Relaxed structures from a DFT study of a free-standing 0.64 nm thick (110) film of IrAl (Pm-3m); 3 atomic layers, with 7.9 F atoms/nm² adsorbed in an ordered layer on the top face

They can include metastable forms, forms that only their symmetry keeps from distorting, and reference structures, such as a clean host or a free molecule. Many lattices were held, and may come from another functional.

A film (3 Al, 1 F and 3 Ir atoms), relaxed in PBEsol:
7
Lattice="2.994 0 0 0 4.2341 0 0 0 19.2" pbc="T T F"
Al 1.502 2.12 7.395
Ir 0.004 0.002 7.502
Al 1.502 0.001 9.488
Ir 0.005 2.118 9.596
Ir 0.005 0.005 11.46
Al 1.501 2.116 11.891
F 1.502 2.157 13.568

A film (3 Al, 1 F and 3 Ir atoms), relaxed in PBEsol:
7
Lattice="2.994 0 0 0 4.2341 0 0 0 19.2" pbc="T T F"
Al 1.513 2.202 7.395
Ir 0.019 0.102 7.503
Al 1.523 0.034 9.504
Ir 0.015 2.149 9.602
Ir 0.05 4.117 11.496
Al 1.543 2.089 11.863
F 0.609 1.353 13.209

A film (3 Al, 1 F and 3 Ir atoms), relaxed in r2SCAN:
7
Lattice="2.994 0 0 0 4.2341 0 0 0 19.2" pbc="T T F"
Al 1.395 1.99 7.362
Ir 2.888 4.126 7.443
Ir 2.898 1.946 9.547
Al 1.387 4.064 9.453
Ir 2.858 3.92 11.447
Al 1.378 1.906 11.81
F 2.2 1.151 13.175

A film (3 Al, 1 F and 3 Ir atoms), relaxed in PBEsol:
7
Lattice="2.994 0 0 0 4.2341 0 0 0 19.2" pbc="T T F"
Al 1.499 2.129 7.411
Ir 0.002 0.029 7.51
Al 1.499 4.196 9.498
Ir 0.002 2.074 9.622
Ir 0.002 4.045 11.491
Al 1.499 1.995 11.925
F 0.002 1.46 13.161

A film (3 Al, 1 F and 3 Ir atoms), relaxed in r2SCAN:
7
Lattice="2.994 0 0 0 4.2341 0 0 0 19.2" pbc="T T F"
Al 1.499 2.117 7.423
Ir 0.002 0.017 7.499
Al 1.499 4.198 9.494
Ir 0.002 2.075 9.615
Ir 0.002 4.044 11.491
Al 1.499 1.999 11.937
F 0.002 1.477 13.159
